Relaxed structures: VSi2 on Ga2AsSb(001)

The contact is strained to fit the semiconductor's face, in one or more orientations, and the learned potential PET-MAD chose the terminations. DFT then relaxed each cell, with the semiconductor's middle held.

A periodic cell with two interfaces (As30Ga49Sb24Si80V44), relaxed in r2SCAN:
227
Lattice="-4.1757 4.1757 0 -12.5272 -12.5271 0 2.0015 -2.0255 39.1909" pbc="T T T"
Ga -10.439 -10.439 0
Ga -10.439 -6.264 0
Ga -6.264 -6.264 0
Ga -6.264 -2.088 0
Ga -2.088 -2.088 0
Ga -2.088 2.088 0
Sb -12.527 -10.439 1.579
Sb -12.527 -6.264 1.579
Sb -8.351 -6.264 1.579
Sb -8.351 -2.088 1.579
Sb -4.176 -2.088 1.579
Sb -4.176 2.088 1.579
Ga -12.527 -8.351 3.158
Ga -8.351 -8.351 3.158
Ga -8.351 -4.176 3.158
Ga -4.176 -4.176 3.158
Ga -4.176 0 3.158
Ga 0 0 3.158
As -14.615 -8.351 4.531
As -10.439 -8.351 4.531
As -10.439 -4.176 4.531
As -6.264 -4.176 4.531
As -6.264 0 4.531
As -2.088 0 4.531
Ga -10.492 -6.256 5.819
Ga -6.248 -6.258 5.82
Ga -6.132 -2.084 5.849
Ga -10.479 -10.468 5.955
Ga -2.189 -2.076 6.003
Ga -2.109 2.083 6.032
Sb -8.363 -6.163 7.327
Sb -8.321 -2.015 7.321
Sb -12.482 -6.317 7.466
Sb -4.261 -1.642 7.595
Sb -4.22 2.676 7.623
Sb -12.536 -11.056 7.668
Ga -4.486 -4.012 8.718
Ga -8.052 -8.259 8.807
Ga -8.388 -4.076 8.907
Ga -11.866 -8.473 9.054
As -6.405 -4.537 10.385
As -10.359 -3.647 10.428
Ga -4.226 2.703 10.424
Ga -12.809 -11.115 10.504
As -13.824 -6.759 10.534
As -9.754 -7.846 10.553
As -3.006 -1.516 10.573
As -7.146 -0.35 10.617
Si -13.13 -8.814 11.498
Si -3.741 0.53 11.529
Si -9.988 -5.693 11.608
Si -6.873 -2.524 11.602
V -8.103 -9.18 12.111
V -7.717 -6.338 12.123
V -4.955 -6.043 12.123
V -4.596 -3.223 12.139
V -11.134 -12.333 12.198
V -10.918 -9.467 12.178
V -1.763 -2.969 12.201
V -1.548 -0.094 12.227
Si -2.171 2.134 12.746
Si -11.587 -7.231 12.846
Si -8.426 -4.105 12.877
Si -5.277 -1.009 12.866
Si -12.573 -11.005 13.476
Si -9.545 -10.784 13.517
Si -9.432 -7.871 13.518
Si -6.411 -7.662 13.511
Si -6.272 -4.733 13.515
Si -3.249 -4.527 13.532
Si -3.138 -1.621 13.518
Si -0.113 -1.417 13.487
V -13.151 -8.806 14.168
V -10.001 -5.674 14.186
V -6.865 -2.551 14.201
V -3.71 0.571 14.197
Si -11.165 -12.378 14.804
Si -10.957 -9.41 14.804
Si -8.023 -9.245 14.799
Si -7.805 -6.273 14.791
Si -4.883 -6.121 14.799
Si -4.667 -3.154 14.812
Si -1.73 -2.994 14.82
Si -1.515 -0.02 14.806
Si -11.571 -7.236 15.431
Si -8.434 -4.111 15.439
Si -5.294 -0.991 15.447
Si -2.167 2.15 15.414
V -12.519 -10.979 16.165
V -9.572 -10.795 16.154
V -9.395 -7.855 16.153
V -6.433 -7.663 16.151
V -6.257 -4.733 16.156
V -3.293 -4.544 16.165
V -3.115 -1.599 16.166
V -0.164 -1.417 16.171
Si -13.136 -8.801 16.862
Si -10.002 -5.671 16.864
Si -6.866 -2.55 16.873
Si -3.726 0.582 16.87
Si -11.12 -12.349 17.502
Si -10.973 -9.428 17.499
Si -7.989 -9.213 17.499
Si -7.839 -6.304 17.499
Si -4.854 -6.091 17.505
Si -4.701 -3.18 17.505
Si -1.715 -2.967 17.507
Si -1.566 -0.043 17.505
V -2.169 2.156 18.147
V -11.568 -7.234 18.157
V -8.434 -4.11 18.166
V -5.298 -0.985 18.164
Si -12.502 -10.965 18.816
Si -9.586 -10.807 18.816
Si -9.375 -7.833 18.817
Si -6.453 -7.682 18.821
Si -6.239 -4.711 18.823
Si -3.315 -4.56 18.824
Si -3.103 -1.583 18.82
Si -0.185 -1.425 18.82
Si -13.132 -8.794 19.444
Si -3.735 0.58 19.448
Si -10.002 -5.669 19.453
Si -6.867 -2.549 19.459
V -11.136 -12.356 20.163
V -10.956 -9.411 20.164
V -8.007 -9.23 20.16
V -7.821 -6.282 20.17
V -4.872 -6.11 20.173
V -4.684 -3.16 20.162
V -1.735 -2.979 20.168
V -1.554 -0.033 20.164
Si -2.169 2.157 20.797
Si -11.562 -7.224 20.879
Si -8.435 -4.108 20.908
Si -5.306 -0.99 20.882
Si -12.554 -11.021 21.529
Si -9.556 -10.769 21.518
Si -9.397 -7.864 21.524
Si -6.43 -7.661 21.53
Si -6.262 -4.73 21.531
Si -3.294 -4.526 21.528
Si -3.135 -1.619 21.521
Si -0.137 -1.368 21.531
V -13.149 -8.801 22.102
V -3.718 0.588 22.104
V -10.014 -5.681 22.174
V -6.854 -2.535 22.175
Si -10.961 -9.375 22.774
Si -7.807 -6.24 22.802
Si -4.885 -6.151 22.802
Si -1.731 -3.014 22.776
Si -11.149 -12.346 22.896
Si -8.016 -9.246 22.852
Si -4.676 -3.144 22.854
Si -1.542 -0.042 22.897
Si -2.17 2.157 23.278
Si -11.581 -7.236 23.449
Si -8.434 -4.107 23.495
Si -5.286 -0.978 23.451
V -9.348 -7.882 24.146
V -3.343 -4.508 24.147
V -12.527 -10.942 24.176
V -9.635 -10.692 24.191
V -6.485 -7.578 24.184
V -6.207 -4.812 24.184
V -3.056 -1.698 24.194
V -0.164 -1.445 24.177
Si -13.184 -8.707 24.691
Si -3.683 0.494 24.692
Si -10.051 -5.665 24.859
Si -6.816 -2.549 24.859
As -11.058 -9.185 25.666
As -1.635 -3.206 25.668
Ga -14.697 -10.37 25.844
As -7.905 -6.152 25.801
As -4.787 -6.24 25.8
Ga -11.254 -12.226 25.998
As -7.974 -9.946 26.046
As -4.718 -2.443 26.05
Ga -1.44 -0.163 26
Ga -7.947 -7.967 27.489
Ga -4.748 -4.424 27.488
Ga -12.068 -7.822 27.554
Ga -4.803 -0.394 27.557
Sb -10.345 -12.342 28.598
Sb -2.349 -0.052 28.599
Sb -5.796 -8.211 29.076
Sb -10.057 -8.117 29.148
Sb -2.639 -4.278 29.149
Sb -6.9 -4.185 29.076
Ga -2.173 2.154 30.188
Ga -10.45 -10.382 30.43
Ga -2.246 -2.014 30.431
Ga -6.349 -6.198 30.677
Ga -10.405 -6.07 30.697
Ga -6.469 -2.151 30.697
As -12.627 -10.387 31.733
As -0.071 -2.01 31.733
As -8.413 -10.411 31.9
As -4.284 -1.987 31.9
As -8.388 -6.227 32.086
As -4.31 -6.171 32.086
Ga -12.609 -8.344 33.244
Ga -4.266 0.121 33.244
Ga -0.086 0.064 33.199
Ga -8.444 -8.358 33.326
Ga -4.256 -4.04 33.327
Ga -8.437 -4.111 33.364
Sb -10.526 -12.465 34.865
Sb -10.526 -8.289 34.865
Sb -6.35 -8.289 34.865
Sb -6.35 -4.113 34.865
Sb -2.174 -4.113 34.865
Sb -2.174 0.062 34.865
Ga -10.526 -10.377 36.443
Ga -10.526 -6.201 36.443
Ga -6.35 -6.201 36.443
Ga -6.35 -2.026 36.443
Ga -2.174 -2.026 36.443
Ga -2.174 2.15 36.443
As -12.613 -10.377 37.817
As -8.438 -10.377 37.817
As -8.438 -6.201 37.817
As -4.262 -6.201 37.817
As -4.262 -2.026 37.817
As -0.086 -2.026 37.817

A periodic cell with two interfaces (As23Ga49Sb24Si72V40), relaxed in r2SCAN:
208
Lattice="4.1757 4.1757 0 -12.5272 12.5271 0 3.5539 0.2082 36.6152" pbc="T T T"
Ga -2.088 2.088 0
Ga 2.088 2.088 0
Ga -6.264 6.264 0
Ga -2.088 6.264 0
Ga -10.439 10.439 0
Ga -6.264 10.439 0
Sb 0 2.088 1.579
Sb -4.176 6.264 1.579
Sb 0 6.264 1.579
Sb -8.351 10.439 1.579
Sb -4.176 10.439 1.579
Sb -8.351 14.615 1.579
Ga 0 4.176 3.158
Ga 4.176 4.176 3.158
Ga -4.176 8.351 3.158
Ga 0 8.351 3.158
Ga -8.351 12.527 3.158
Ga -4.176 12.527 3.158
As -2.088 4.176 4.531
As 2.088 4.176 4.531
As -6.264 8.351 4.531
As -2.088 8.351 4.531
As -10.439 12.527 4.531
As -6.264 12.527 4.531
Ga -2.015 6.264 5.824
Ga 2.07 2.086 5.902
Ga 2.126 6.254 5.918
Ga -2.149 10.457 5.901
Ga -6.295 14.608 5.89
Ga -6.283 10.448 5.975
Sb -4.122 6.338 7.289
Sb 0.017 6.271 7.448
Sb -8.449 10.465 7.529
Sb -8.383 14.698 7.488
Sb 0.027 1.966 7.558
Sb -4.176 10.533 7.595
Ga 0.116 8.485 8.87
Ga 0.041 4.137 8.989
Ga -3.962 8.313 8.961
Ga -8.723 12.624 9.027
Ga 4.083 4.108 9.323
Ga -4.371 12.629 9.274
As -2.09 4.158 10.327
As -1.917 8.43 10.291
As -6.595 12.125 10.284
As -5.843 7.713 10.374
As 1.793 4.709 10.631
Ga -10.413 13.209 10.795
Ga -6.818 14.727 10.839
Ga -7.164 9.729 11.107
Ga -0.992 6.321 11.206
V 4.105 3.846 11.969
V -5.207 13.218 12.147
V 1.311 6.733 12.191
V -1.913 10.07 12.208
Si 0.611 4.484 12.73
Si -5.297 8.057 12.695
Si -9.065 14.181 12.687
Si 0.813 1.742 12.785
Si -2.28 4.754 12.791
Si -2.72 7.945 12.781
Si -5.765 11.054 12.819
Si -8.696 11.188 12.832
Si -3.499 11.623 13.226
Si -0.374 8.445 13.265
Si -6.762 14.736 13.36
Si 2.737 5.259 13.521
V -0.995 6.248 14.059
V -3.924 6.425 14.125
V -7.085 9.621 14.102
V -0.799 3.272 14.205
V -4.142 9.487 14.176
V -7.348 12.575 14.222
V -10.209 12.674 14.238
V 2.108 3.093 14.262
Si 1.158 6.878 14.825
Si -1.939 10.045 14.822
Si -5.102 13.156 14.781
Si 4.294 3.731 14.876
Si -2.589 7.881 15.431
Si -5.508 8.034 15.433
Si 0.752 1.689 15.542
Si 0.55 4.717 15.48
Si -2.354 4.858 15.451
Si -5.738 11.021 15.483
Si -8.649 11.107 15.521
Si -8.871 14.122 15.538
V -0.387 8.46 16.1
V -3.522 11.603 16.104
V 2.735 5.303 16.164
V -6.673 14.713 16.159
Si -3.974 6.49 16.742
Si 2.125 3.108 16.84
Si -0.838 3.334 16.794
Si -0.991 6.265 16.754
Si -4.126 9.404 16.768
Si -7.095 9.609 16.812
Si -7.272 12.516 16.831
Si -10.225 12.715 16.867
Si 1.173 6.879 17.421
Si -1.963 10.04 17.407
Si -5.098 13.157 17.43
Si 4.299 3.737 17.459
V 0.559 4.701 18.137
V -2.399 4.898 18.088
V -2.566 7.849 18.088
V -5.529 8.044 18.125
V 0.743 1.734 18.196
V -5.707 10.981 18.163
V -8.653 11.143 18.196
V -8.841 14.095 18.212
Si -0.396 8.464 18.82
Si 2.73 5.31 18.874
Si -3.524 11.6 18.876
Si -6.659 14.706 18.919
Si -1.02 6.282 19.43
Si -3.945 6.468 19.434
Si 2.106 3.143 19.529
Si -0.81 3.304 19.481
Si -4.152 9.425 19.476
Si -7.081 9.593 19.518
Si -7.285 12.541 19.551
Si -10.208 12.699 19.555
V 1.162 6.888 20.134
V -1.954 10.036 20.141
V 4.297 3.737 20.223
V -5.089 13.148 20.228
Si -2.43 4.917 20.726
Si -2.523 7.83 20.736
Si 0.693 1.779 20.835
Si 0.567 4.698 20.794
Si -5.544 8.051 20.804
Si -5.652 10.935 20.847
Si -8.684 11.174 20.888
Si -8.819 14.069 20.893
Si -0.385 8.459 21.406
Si 2.715 5.304 21.467
Si -3.51 11.613 21.506
Si -6.662 14.693 21.529
V -1.007 6.279 22.012
V -3.94 6.465 22.02
V -0.886 3.357 22.069
V -4.07 9.37 22.083
V 2.23 0.205 22.172
V 2.09 3.135 22.211
V -7.095 9.632 22.232
V -7.203 12.488 22.194
Si -1.889 9.993 22.849
Si 1.115 6.917 22.901
Si 4.264 3.736 23.107
Si -5.067 13.132 23.195
Si -2.397 4.993 23.447
Si 0.586 1.845 23.469
Si 0.433 4.668 23.489
Si -2.527 7.737 23.483
Si -5.422 8.102 23.484
Si -5.502 10.822 23.535
Si -8.752 11.318 23.569
Si -8.809 13.889 23.58
V 2.58 5.384 24.063
V -0.373 8.496 24.063
V -3.287 11.422 24.221
V -6.713 14.705 24.199
Ga -2.862 13.695 25.192
Ga 1.741 3.264 25.263
Ga -2.856 6.303 25.507
Sb -1.225 10.553 26.248
Sb 3.974 2.303 26.317
Sb 3.61 6.497 26.317
Sb -0.382 6.572 26.339
Sb -4.824 10.643 26.323
Sb -5 14.802 26.331
Ga -0.607 4.452 27.929
Ga -4.812 8.464 27.885
Ga -8.934 12.746 27.917
Ga 3.743 4.439 27.961
Ga -0.761 8.546 28.007
Ga -4.943 12.696 27.988
As 1.533 4.386 29.261
As 1.44 8.613 29.291
As -2.755 12.728 29.265
As 5.741 4.408 29.379
As -2.797 8.521 29.39
As -6.941 12.713 29.397
Ga 1.48 2.344 30.711
Ga -2.714 6.448 30.737
Ga 1.471 6.486 30.667
Ga -6.891 10.598 30.716
Ga -2.728 10.661 30.696
Ga -6.881 14.831 30.726
Sb 3.554 2.296 32.289
Sb -0.622 6.472 32.289
Sb 3.554 6.472 32.289
Sb -4.797 10.647 32.289
Sb -0.622 10.647 32.289
Sb -4.797 14.823 32.289
Ga -0.622 4.384 33.868
Ga 3.554 4.384 33.868
Ga -4.797 8.56 33.868
Ga -0.622 8.56 33.868
Ga -8.973 12.735 33.868
Ga -4.797 12.735 33.868
As 1.466 4.384 35.241
As 5.642 4.384 35.241
As -2.71 8.56 35.241
As 1.466 8.56 35.241
As -6.885 12.735 35.241
As -2.71 12.735 35.241
